Relaxed crystal structures

Sn2O(SO4) (P-421c), relaxed in r2SCAN:
{"group": "P-42_1c", "cell": {"a": 10.979, "c": 8.974}, "sites": [["Sn", "8e", 0.005, 0.1618, 0.1337], ["Sn", "8e", 0.0154, 0.2896, 0.757], ["S", "8e", 0.2072, 0.7925, 0.5078], ["O", "8e", 0.0169, 0.1266, 0.8881], ["O", "8e", 0.102, 0.8322, 0.5989], ["O", "8e", 0.1521, 0.321, 0.438], ["O", "8e", 0.1583, 0.7151, 0.0055], ["O", "8e", 0.1653, 0.1871, 0.65]]}

Ca3SnS4 (Pm-3m), relaxed in r2SCAN:
{"group": "Pm-3m", "cell": {"a": 5.727}, "sites": [["Sn", "1a", 0, 0, 0], ["Ca", "3c", 0, 0.5, 0.5], ["S", "3d", 0.5, 0, 0], ["S", "1b", 0.5, 0.5, 0.5]]}

Ca4SnS5 (C2/m), relaxed in r2SCAN:
{"group": "C2/m", "cell": {"a": 13.472, "b": 4.045, "c": 9.952, "beta": 119.59}, "sites": [["Sn", "2a", 0, 0, 0], ["Ca", "4i", 0.4024, 0, 0.6019], ["Ca", "4i", 0.7979, 0, 0.2021], ["S", "4i", 0.2016, 0, 0.3051], ["S", "4i", 0.6041, 0, 0.8968], ["S", "2c", 0, 0, 0.5]]}

Ca4SnSe4S (C2/m), relaxed in r2SCAN:
{"group": "C2/m", "cell": {"a": 13.907, "b": 4.175, "c": 10.281, "beta": 119.57}, "sites": [["Sn", "2a", 0, 0, 0], ["Ca", "4i", 0.4057, 0, 0.5986], ["Ca", "4i", 0.8003, 0, 0.2073], ["Se", "4i", 0.2003, 0, 0.3061], ["Se", "4i", 0.6041, 0, 0.8973], ["S", "2c", 0, 0, 0.5]]}

Ca4SnSe2S3 (R-3m), relaxed in r2SCAN:
{"group": "R-3m", "cell": {"a": 4.1, "c": 50.827}, "sites": [["Sn", "3a", 0, 0, 0], ["Ca", "6c", 0, 0, 0.1986], ["Ca", "6c", 0, 0, 0.4042], ["Se", "6c", 0, 0, 0.2969], ["S", "6c", 0, 0, 0.1028], ["S", "3b", 0, 0, 0.5]]}

Al2SnS4 (I422), relaxed in r2SCAN:
{"group": "I422", "cell": {"a": 7.328, "c": 5.901}, "sites": [["Sn", "2a", 0, 0, 0], ["Al", "4c", 0, 0.5, 0], ["S", "8j", 0.1652, 0.6652, 0.25]]}

CuAlSnS4 (I-4), relaxed in r2SCAN:
{"group": "I-4", "cell": {"a": 5.337, "c": 10.682}, "sites": [["Cu", "2a", 0, 0, 0], ["Al", "2b", 0, 0, 0.5], ["Sn", "2c", 0, 0.5, 0.25], ["S", "8g", 0.2678, 0.2398, 0.1211]]}

Sr4SnSe2S3 (R-3m), relaxed in r2SCAN:
{"group": "R-3m", "cell": {"a": 4.305, "c": 52.98}, "sites": [["Sn", "3a", 0, 0, 0], ["Sr", "6c", 0, 0, 0.1994], ["Sr", "6c", 0, 0, 0.4018], ["Se", "6c", 0, 0, 0.2999], ["S", "6c", 0, 0, 0.1012], ["S", "3b", 0, 0, 0.5]]}

Ca4SnSe2S3 (P4/nmm), relaxed in r2SCAN:
{"group": "P4/nmm", "origin": 2, "cell": {"a": 4.119, "c": 29.083}, "sites": [["Sn", "2c", 0.25, 0.25, 0.0528], ["Se", "2c", 0.25, 0.25, 0.1563], ["Ca", "2c", 0.25, 0.25, 0.2578], ["S", "2c", 0.25, 0.25, 0.3544], ["Ca", "2c", 0.25, 0.25, 0.4515], ["S", "2c", 0.25, 0.25, 0.5486], ["Ca", "2c", 0.25, 0.25, 0.6459], ["S", "2c", 0.25, 0.25, 0.7433], ["Ca", "2c", 0.25, 0.25, 0.8423], ["Se", "2c", 0.25, 0.25, 0.9453]]}

Ca4SnSe2S3 (Cmcm), relaxed in r2SCAN:
{"group": "Cmcm", "cell": {"a": 4.107, "b": 58.386, "c": 4.11}, "sites": [["Sn", "4c", 0, 0.0279, 0.25], ["Se", "4c", 0, 0.0783, 0.25], ["Ca", "4c", 0, 0.1292, 0.25], ["S", "4c", 0, 0.1774, 0.25], ["Ca", "4c", 0, 0.2258, 0.25], ["S", "4c", 0, 0.2742, 0.25], ["Ca", "4c", 0, 0.3227, 0.25], ["S", "4c", 0, 0.3712, 0.25], ["Ca", "4c", 0, 0.4206, 0.25], ["Se", "4c", 0, 0.4697, 0.25]]}
